Relaxed surfaces of Cs2HgGeTe4 (I-42m)

Miller indices refer to the conventional cell with roughly a = 9.3 Å, c = 7.6 Å. A slab's termination, or an adsorbate's site, needn't be the most stable one. Unless it was free, the lattice is the bulk crystal's, which may come from another functional.

A (100) slab (6 Cs, 3 Ge, 3 Hg and 12 Te atoms), relaxed in r2SCAN+rVV10:
24
Lattice="7.4464 0 0 0 8.9789 0 0 0 28.2632" pbc="T T F"
Te 2.089 1.375 8.195
Te 5.358 7.604 8.195
Hg 0 0 9.548
Cs 0 4.489 9.484
Ge 3.723 0 9.679
Cs 3.723 4.489 9.783
Te 5.414 1.442 11.085
Te 2.033 7.537 11.085
Te 1.652 3.079 12.677
Te 5.795 5.9 12.677
Cs 0 0 14.132
Cs 3.723 0 14.132
Ge 0 4.489 14.132
Hg 3.723 4.489 14.132
Te 5.795 3.079 15.587
Te 1.652 5.9 15.587
Te 2.033 1.442 17.178
Te 5.414 7.537 17.178
Cs 3.723 4.489 18.48
Ge 3.723 0 18.584
Hg 0 0 18.715
Cs 0 4.489 18.779
Te 5.358 1.375 20.068
Te 2.089 7.604 20.068

A (100) slab (10 Cs, 5 Ge, 5 Hg and 20 Te atoms), relaxed in r2SCAN+rVV10 with the first 12 atoms held:
40
Lattice="7.4464 0 0 0 8.9789 0 0 0 37.2421" pbc="T T F"
Te 5.773 3.037 15.584
Te 1.673 5.942 15.584
Te 2.05 1.452 17.169
Te 5.396 7.527 17.169
Hg 0 0 18.621
Ge 3.723 0 18.621
Cs 0 4.489 18.621
Cs 3.723 4.489 18.621
Te 5.396 1.452 20.073
Te 2.05 7.527 20.073
Te 1.673 3.037 21.658
Te 5.773 5.942 21.658
Te 2.093 1.378 8.173
Te 5.353 7.601 8.173
Hg 0 0 9.511
Cs 0 4.489 9.494
Ge 3.723 0 9.659
Cs 3.723 4.489 9.791
Te 5.418 1.438 11.065
Te 2.029 7.541 11.065
Te 1.649 3.085 12.703
Te 5.797 5.894 12.703
Cs 0 0 14.108
Cs 3.723 0 14.104
Ge 0 4.489 14.168
Hg 3.723 4.489 14.156
Cs 0 0 23.134
Cs 3.723 0 23.138
Ge 0 4.489 23.074
Hg 3.723 4.489 23.086
Te 5.797 3.085 24.539
Te 1.649 5.894 24.539
Te 2.029 1.438 26.177
Te 5.418 7.541 26.177
Cs 3.723 4.489 27.451
Ge 3.723 0 27.583
Hg 0 0 27.732
Cs 0 4.489 27.748
Te 5.353 1.378 29.069
Te 2.093 7.601 29.069
